Relaxed structures from a DFT study of the asymmetric 46.4° grain boundary (12 -11 5)/(16 -3 -5) (Σ29) in fluorite CoSi2

They can include metastable forms and reference structures, such as a clean host or a free molecule. Learned potentials proposed many of the starting structures, and made any amorphous part.

A form of the boundary (196 Co and 392 Si atoms), relaxed in r2SCAN:
588
Lattice="15.4973 0 -0.0004 3.6464 15.5241 -0.0098 -6.2443 -4.6576 30.9915" pbc="T T T"
Si 2.514 4.839 0.058
Co 11.147 8.733 0.059
Si 4.337 12.651 0.075
Co 14.354 10.749 0.2
Si 7.512 14.612 0.177
Si 5.719 6.858 0.253
Co 17.527 12.763 0.349
Si 7.042 1.099 0.401
Si 8.869 8.859 0.382
Si 12.064 10.793 0.468
Si 10.294 3.031 0.582
Co 5.245 14.727 0.576
Co 4.754 1.144 0.697
Si 13.446 5.011 0.675
Si 15.257 12.814 0.727
Co 8.012 3.129 0.878
Si 16.616 7.019 0.851
Si 18.465 14.794 0.869
Co 11.179 5.091 1.039
Si 4.352 9.017 1.03
Si 2.502 1.242 1.119
Si 5.732 3.189 1.146
Co 14.336 7.088 1.118
Si 7.518 10.982 1.144
Si 8.902 5.206 1.348
Co 2.056 9.089 1.276
Si 10.664 12.939 1.26
Si 12.055 7.164 1.492
Co 5.254 11.076 1.513
Si 13.931 14.952 1.464
Si 13.464 1.387 1.615
Si 15.256 9.147 1.565
Co 8.41 13.052 1.605
Si 2.964 11.17 1.737
Co 11.619 15.014 1.722
Si 1.134 3.323 1.794
Si 4.372 5.386 1.926
Co 11.202 1.466 2.032
Si 6.147 13.144 1.978
Co 14.365 3.447 2.116
Si 7.534 7.337 2.111
Si 9.351 15.102 2.101
Co 2.035 5.398 2.221
Si 10.667 9.25 2.249
Si 8.916 1.541 2.255
Si 13.889 11.295 2.353
Si 12.088 3.545 2.488
Si 15.223 5.531 2.546
Co 5.263 7.441 2.46
Si 17.075 13.324 2.538
Si 2.966 7.481 2.637
Co 8.389 9.412 2.598
Co 11.587 11.306 2.636
Si 1.173 -0.231 2.775
Si 4.377 1.682 2.883
Si 12.491 13.34 2.915
Si 6.128 9.521 2.979
Si 9.329 11.464 3.004
Co 14.768 13.385 2.984
Co 14.381 -0.161 3.058
Si 7.593 3.681 3.063
Si 10.722 5.627 3.244
Co 5.337 3.754 3.312
Si 13.856 7.677 3.271
Si 12.136 -0.086 3.448
Si 3.139 3.825 3.392
Si 17.051 9.676 3.401
Co 2.068 1.847 3.468
Si 15.266 1.879 3.521
Co 8.435 5.764 3.546
Co 11.598 7.692 3.737
Co 14.768 9.725 3.731
Si 4.829 11.656 3.692
Si 6.15 5.816 3.826
Si 8.015 13.616 3.791
Si 7.591 0.069 3.896
Co 2.522 11.746 3.913
Si 9.311 7.832 4.005
Si 12.475 9.765 4.075
Si 10.826 2.004 4.238
Co 5.732 13.711 4.193
Co 5.306 0.157 4.326
Si 13.903 4.045 4.296
Si 1.471 6.077 4.293
Si 15.773 11.732 4.274
Co 8.5 2.096 4.472
Si 3.432 13.809 4.463
Si 4.773 8.003 4.615
Co 11.65 4.079 4.743
Si 3.057 0.18 4.758
Si 6.197 2.235 4.805
Co 14.726 6.198 4.766
Co 2.439 8.061 4.775
Si 7.95 10.006 4.768
Si 11.254 11.917 4.789
Si 9.359 4.193 4.975
Co 12.44 13.935 5.035
Si 3.395 10.067 5.118
Si 12.488 6.156 5.236
Si 15.704 8.236 5.191
Co 9.001 12.088 5.215
Si 14.687 13.821 5.196
Si 14.051 0.463 5.267
Co 2.223 4.156 5.346
Co 5.676 10.113 5.32
Si 4.646 4.212 5.465
Si 6.72 12.2 5.617
Si 10.054 14.107 5.563
Co 15.016 2.544 5.72
Si 7.892 6.307 5.691
Co 11.801 0.376 5.766
Si 9.512 0.531 5.773
Si 1.821 2.038 5.827
Si 14.254 10.203 5.801
Si 11.167 8.25 5.896
Si 3.277 6.311 5.998
Co 5.546 6.291 5.965
Si 12.655 2.52 6.13
Si 0.153 4.683 6.128
Si 2.199 12.245 6.13
Co 8.85 8.401 6.2
Si 5.247 14.255 6.319
Co 12.046 10.346 6.385
Si 4.929 0.698 6.49
Si 6.564 8.301 6.458
Si 9.772 10.44 6.476
Si 13.171 12.337 6.501
Si 7.979 2.634 6.597
Co 15.411 11.972 6.633
Co 2.966 14.397 6.729
Si 11.223 4.607 6.948
Si 14.417 6.797 6.911
Si 2.071 8.669 6.918
Co 5.653 2.803 7.063
Si 16.237 14.175 7.074
Si 12.077 14.349 7.113
Co 8.824 4.74 7.177
Co 3.463 10.565 7.232
Co 2.629 0.489 7.322
Si 6.526 4.8 7.304
Si 8.721 12.742 7.331
Si 0.252 0.986 7.394
Si 9.723 6.748 7.372
Si 2.205 4.617 7.48
Co 15.363 9.216 7.463
Si 5.698 10.836 7.526
Co 12.107 6.699 7.631
Co 6.385 -0.69 7.738
Si 14.506 3.375 7.838
Si 4.111 12.684 7.801
Si 13.095 8.734 7.874
Co 6.581 13.086 7.885
Co 8.876 0.922 7.952
Si 11.285 0.944 7.957
Si 1.398 10.881 8.031
Si 3.663 2.409 8.08
Co 2.671 6.77 8.109
Si 9.898 2.987 8.318
Co 0.244 5.455 8.322
Co 12.226 3.019 8.393
Si 11.235 10.408 8.433
Si 4.301 -0.575 8.542
Si 6.602 1.39 8.545
Si 8.82 9.397 8.46
Si 14.266 11.04 8.546
Co 12.168 12.443 8.544
Co 4.172 4.587 8.61
Si 3.755 8.877 8.699
Si 6.216 8.373 8.807
Si -1.183 -0.293 8.857
Co 7.614 3.366 8.9
Si 0.709 7.68 8.966
Si 10.021 13.149 9.281
Si 2.076 -0.889 9.411
Si 8.212 -0.726 9.422
Si 8.265 5.759 9.421
Si 13.906 6.5 9.398
Si 4.498 6.68 9.442
Si 10.587 7.331 9.404
Co 6.914 10.477 9.381
Si 15.623 14.102 9.377
Co -0.728 1.88 9.473
Si 11.859 5.079 9.588
Si 2.092 5.453 9.847
Co 3.166 1.046 9.876
Co 14.332 8.817 9.863
Co 12.464 0.782 10.015
Si 3.782 13.226 10.003
Si 5.917 4.572 10.088
Si 7.337 12.591 10.109
Co 6.097 -0.14 10.162
Si -0.139 4.122 10.183
Co 10.445 9.41 10.161
Si 1.5 11.946 10.224
Si 13.586 12.84 10.169
Co 10.177 -0.424 10.437
Co 2.607 7.703 10.4
Si 3.537 3.315 10.495
Si 9.319 3.724 10.5
Co 6.458 6.801 10.511
Si 13.108 3.009 10.58
Si 11.236 11.526 10.619
Si 5.209 11.175 10.691
Co -1.742 -1.388 10.783
Si 1.192 1.994 10.83
Si 8.677 10.554 10.814
Si 7.035 2.367 10.885
Si 14.812 10.749 10.925
Co 10.034 5.784 10.956
Si 3.071 9.828 11.08
Co 13.518 5.154 11.224
Si 10.649 1.632 11.253
Si 6.686 9.02 11.264
Si 12.545 9.43 11.257
Co 9.303 12.682 11.341
Si 4.761 1.245 11.446
Si 0.731 8.574 11.416
Co 5.581 13.36 11.352
Si -1.088 0.81 11.487
Co 1.682 4.166 11.576
Si 8.367 0.332 11.704
Si 13.986 7.355 11.828
Si 4.472 7.652 11.802
Si 10.432 7.909 11.804
Si 2.539 -0.013 11.867
Si 12.034 -0.492 12.004
Co 5.33 3.38 11.958
Co 13.034 11.655 11.98
Si 8.15 6.797 12.052
Co 1.222 10.75 12.084
Si 0.099 -1.266 12.333
Si 6.132 -0.859 12.318
Co 8.85 2.468 12.269
Si 2.136 6.392 12.251
Co 12.531 1.726 12.448
Si 9.814 -1.688 12.516
Si 5.829 5.576 12.513
Si 11.769 5.935 12.482
Co 8.625 9.06 12.538
Co 4.885 9.819 12.466
Si 7.493 13.4 12.627
Si -0.157 5.121 12.664
Si 1.611 12.912 12.78
Co 0.69 0.865 12.858
Si 9.428 4.666 12.918
Si 11.154 12.558 12.939
Si 3.481 4.247 13.041
Si 13.059 3.868 13.147
Co 12.237 8.107 13.113
Si 5.304 11.98 13.143
Co 4.327 0.033 13.316
Co 0.288 7.3 13.273
Si 8.968 11.252 13.294
Si 14.9 11.62 13.329
Si 7.107 3.458 13.423
Si 1.191 3.014 13.504
Si 3.031 10.734 13.543
Co 7.988 -0.822 13.577
Co 3.973 6.408 13.644
Si 10.735 2.571 13.676
Si 6.762 9.872 13.784
Si 12.643 10.283 13.754
Co 11.653 -1.697 13.862
Si -1.138 1.761 13.933
Si 4.822 2.191 13.893
Co 7.624 5.624 13.961
Si 0.765 9.46 13.971
Si 10.369 9.053 14.138
Co 3.464 12.937 14.141
Si 8.465 1.328 14.238
Si 2.483 0.9 14.333
Co 11.244 4.707 14.335
Si 4.407 8.572 14.306
Si 12.112 0.496 14.427
Co 7.166 12.056 14.441
Si 8.112 7.793 14.528
Si 14.029 8.172 14.511
Co -0.651 3.916 14.564
Si 6.171 0.069 14.7
Si 2.121 7.321 14.709
Co 10.78 11.23 14.742
Si 0.279 -0.401 14.781
Si 9.841 -0.801 14.971
Co 2.993 3.043 14.967
Si 11.739 6.875 14.981
Si 3.915 -1.299 15.124
Si 5.776 6.445 15.074
Si -1.998 -1.686 15.236
Si -0.16 6.069 15.21
Co 14.474 10.33 15.156
Co 6.626 2.231 15.313
Si 7.585 -2.119 15.433
Si 9.419 5.638 15.415
Co 2.574 9.468 15.391
Si 5.314 12.986 15.548
Co 10.326 1.398 15.591
Si 3.48 5.229 15.566
Co 6.273 8.636 15.669
Si 14.897 12.553 15.746
Co -1.575 0.537 15.825
Si 13.059 4.797 15.772
Si 7.123 4.421 15.907
Si 8.984 12.165 15.857
Si 1.161 3.991 16.001
Co 9.907 7.823 16.015
Si 3.059 11.668 16.01
Co 2.119 -0.363 16.24
Si 12.621 11.267 16.201
Si 10.779 3.545 16.272
Si 6.728 10.798 16.281
Co 13.551 6.95 16.417
Co 5.733 -1.19 16.54
Si -1.13 2.694 16.47
Si 4.787 3.074 16.454
Co 1.655 6.16 16.646
Si 10.416 9.966 16.649
Si 0.787 10.37 16.554
Si 8.493 2.295 16.675
Si 4.434 9.539 16.743
Co 9.436 -2.07 16.841
Si 2.53 1.813 16.843
Si 12.134 1.407 17.01
Co 5.275 5.242 17.02
Si 14.037 9.105 17.048
Si 8.078 8.676 17.088
Co 1.247 12.564 17.119
Si 0.257 0.583 17.227
Si 6.138 0.995 17.198
Co 8.927 4.458 17.337
Si 2.164 8.295 17.306
Si 9.868 0.133 17.438
Co 4.911 11.689 17.404
Si 11.708 7.853 17.477
Si 5.793 7.409 17.558
Si -2.001 -0.753 17.652
Si 3.931 -0.386 17.687
Co 12.612 3.566 17.708
Co 8.573 10.833 17.665
Si 7.596 -1.114 17.839
Si -0.159 6.999 17.834
Co 0.663 2.76 17.869
Si 9.419 6.619 17.94
Si 1.746 -1.692 18.043
Si 3.471 6.201 18.063
Co 12.21 10.001 18.123
Si 11.289 -2.046 18.201
Si 13.057 5.745 18.317
Si 5.406 -2.533 18.354
Co 4.274 1.807 18.443
Co 8.014 1.048 18.515
Si 1.13 4.932 18.499
Si 7.07 5.29 18.469
Co 0.368 9.14 18.533
Si 3.086 12.554 18.466
Si 12.8 12.132 18.648
Si 10.764 4.474 18.73
Co 4.049 8.398 18.712
Si 6.767 11.726 18.663
Co 11.678 0.117 18.897
Si 4.749 4.069 18.929
Co -0.135 -0.788 19.002
Co 7.569 7.487 19.023
Si 0.866 11.358 18.977
Si 10.36 10.879 19.114
Si 2.468 2.957 19.178
Si 8.427 3.214 19.179
Si -1.087 3.512 19.153
Si 4.533 10.535 19.277
Co 11.217 6.701 19.405
Si 8.139 9.622 19.535
Si 13.987 10.056 19.494
Co 7.318 -2.494 19.63
Co 3.597 -1.815 19.641
Si 12.169 2.292 19.565
Si 0.354 1.436 19.724
Si 6.214 1.846 19.717
Si 2.251 9.235 19.728
Co -0.618 5.712 19.757
Si 9.829 1.039 19.901
Co 2.865 5.083 20.025
Si -1.913 0.117 20.056
Si 5.865 8.499 20.096
Si 4.223 0.313 20.167
Si 11.707 8.872 20.151
Co 14.642 12.254 20.199
Si 7.691 -0.309 20.29
Si 1.663 -0.66 20.362
Si -0.208 7.858 20.401
Co 6.442 4.065 20.471
Si 3.58 7.142 20.482
Si 9.363 7.551 20.486
Co 2.722 11.291 20.544
Co 10.293 3.164 20.581
Si -0.686 -1.974 20.813
Si 11.399 -1.08 20.757
Co 2.455 1.456 20.82
Si 13.039 6.744 20.799
Co 6.802 11.006 20.819
Si 5.562 -1.725 20.872
Si 6.983 6.295 20.893
Si 9.117 -2.36 20.979
Co 0.436 10.084 20.966
Co -1.433 2.049 21.118
Si 10.807 5.413 21.135
Co 9.733 9.82 21.106
Si 1.04 5.788 21.393
Si 8.401 4.186 21.539
Co 13.628 8.986 21.508
Si -2.724 -3.235 21.604
Co 5.986 0.389 21.6
Si 2.313 3.536 21.577
Si -1.006 4.366 21.584
Si 4.635 5.107 21.561
Si 4.687 11.593 21.56
Si 10.823 11.755 21.57
Si 2.878 -2.283 21.7
Si 12.191 3.186 22.015
Co 5.286 7.501 22.081
Si 14.083 11.159 22.125
Si 6.684 2.493 22.174
Si 9.145 1.989 22.282
Co 0.731 -1.577 22.437
Si -1.366 -0.173 22.435
Co 8.727 6.279 22.371
Si 6.297 9.477 22.436
Si 8.599 11.441 22.439
Si 1.664 0.459 22.549
Si 4.079 1.47 22.521
Co 0.673 7.847 22.589
Co 12.656 5.411 22.659
Si 3.002 7.88 22.663
Si 11.501 -0.014 22.95
Co 10.228 4.097 22.872
Si 9.236 8.457 22.901
Si 1.614 9.923 23.024
Co 4.023 9.945 23.029
Co 6.319 -2.219 23.097
Si -0.195 2.132 23.107
Si -1.606 7.491 23.143
Si 8.788 -1.817 23.18
Co 6.514 11.556 23.244
Co 0.792 4.168 23.351
Si 7.201 0.031 23.455
Co -2.464 1.65 23.518
Si 10.694 6.249 23.502
Si 3.177 4.118 23.609
Si 12.648 9.881 23.587
Si 4.178 -1.876 23.65
Co 9.436 0.302 23.749
Si 6.374 6.067 23.677
Co 10.271 10.377 23.659
Co 4.075 6.127 23.805
Si 0.823 -3.483 23.868
Si -3.338 -3.309 23.907
Co 7.247 8.063 23.918
Si 1.676 6.26 24.033
Si 10.828 2.197 24.063
Si -1.517 4.07 24.07
Co 9.933 -3.531 24.253
Co -2.512 -1.106 24.349
Si 4.92 8.232 24.384
Si -0.272 -1.47 24.48
Si 3.128 0.427 24.506
Si 6.336 2.565 24.523
Si 7.97 10.169 24.491
Co 0.854 0.52 24.596
Si 7.653 -3.388 24.663
Co 4.05 2.465 24.781
Si 10.701 -1.378 24.851
Si 12.746 6.184 24.853
Si 0.244 8.347 24.852
Co 7.353 4.575 25.016
Si 9.622 4.556 24.983
Si 1.733 2.616 25.086
Si -1.354 0.663 25.18
Si 11.078 8.828 25.154
Si 3.388 10.336 25.208
Co 1.099 10.491 25.215
Si 5.007 4.56 25.291
Co -2.117 8.323 25.262
Si 2.845 -3.24 25.418
Si 6.18 -1.334 25.364
Si 8.253 6.655 25.516
Co 10.676 6.711 25.635
Co 7.224 0.754 25.662
Si 0.412 4.711 25.745
Si -1.152 10.403 25.714
Si -1.788 -2.955 25.786
Co 3.899 -1.222 25.766
Si -2.804 2.63 25.791
Co 0.459 -3.069 25.946
Si 9.504 0.8 25.864
Si 3.541 6.673 26.006
Si 1.645 -1.05 26.193
Si 4.95 0.861 26.213
Co 10.46 2.806 26.206
Co -1.826 4.669 26.215
Co 1.25 6.788 26.239
Si 6.703 8.631 26.176
Si 9.842 10.687 26.223
Si 8.126 2.864 26.366
Si 9.468 -2.943 26.519
Co 4.4 8.771 26.509
Si -2.873 -0.866 26.707
Si 11.428 4.789 26.688
Si -1.004 6.822 26.685
Si 2.074 8.862 26.743
Co 7.593 10.709 26.656
Co 7.167 -2.844 26.788
Si 0.425 1.102 26.906
Si 3.589 3.034 26.976
Co 10.378 -0.879 27.068
Si 5.308 10.797 27.085
Si 4.885 -2.75 27.19
Co -1.869 1.142 27.25
Co 1.301 3.174 27.245
Si 6.749 5.051 27.155
Si 8.07 -0.789 27.289
Co 4.465 5.102 27.436
Si -2.367 8.987 27.461
Co 10.831 9.019 27.513
Si 0.763 10.952 27.534
Si -4.152 1.191 27.581
Si 9.76 7.042 27.589
Si -0.957 3.189 27.71
Si 2.178 5.239 27.737
Co 7.562 7.112 27.669
Si 5.306 7.185 27.918
Co -1.482 11.027 27.924
Co -1.869 -2.519 27.997
Si 3.57 -0.598 27.977
Si 6.772 1.346 28.002
Si 0.409 -2.474 28.066
Si 8.523 9.184 28.098
Si 11.726 11.098 28.207
Co 1.312 -0.439 28.345
Si 9.933 3.386 28.344
Si -4.175 -2.457 28.444
Co 4.51 1.455 28.383
Si -2.323 5.336 28.435
Co 7.636 3.425 28.522
Si 0.811 7.322 28.493
Si -0.989 -0.428 28.629
Si 2.232 1.617 28.732
Si 3.984 9.325 28.726
Co 10.865 5.469 28.76
Si 3.549 -4.235 28.88
Si 5.366 3.53 28.87
Co -1.465 7.42 28.865
Co 1.698 9.401 28.949
Si 6.752 -2.278 29.003
Si 8.528 5.48 29.055
Si 9.935 -0.303 29.244
Si 11.766 7.543 29.187
Co 1.28 -4.147 29.26
Co 4.489 -2.185 29.376
Si -2.356 1.72 29.416
Si -0.564 9.48 29.366
Si -1.031 -4.086 29.518
Co 7.646 -0.209 29.468
Si 0.844 3.703 29.49
Si 3.997 5.661 29.633
Si 2.236 -2.073 29.722
Co 10.844 1.778 29.706
Si 5.381 -0.116 29.837
Si 7.167 7.677 29.836
Co -1.436 3.779 29.863
Co 1.72 5.776 29.943
Si 10.398 9.625 29.862
Si 8.548 1.849 29.951
Si -5.565 -3.927 30.113
Si -3.716 3.847 30.13
Co 4.887 7.737 30.104
Si -2.357 -1.948 30.255
Si -0.547 5.855 30.306
Co 8.146 9.723 30.284
Co 7.655 -3.861 30.405
Si 2.605 7.836 30.399
Si 0.835 0.073 30.514
Co -4.627 -1.897 30.633
Si 4.03 2.008 30.6
Si 5.858 9.768 30.58
Si 7.181 4.008 30.729
Si 5.387 -3.745 30.804
Co -1.455 0.117 30.782
Si 8.562 -1.784 30.906
Co 1.752 2.133 30.922
Si 10.385 6.028 30.924
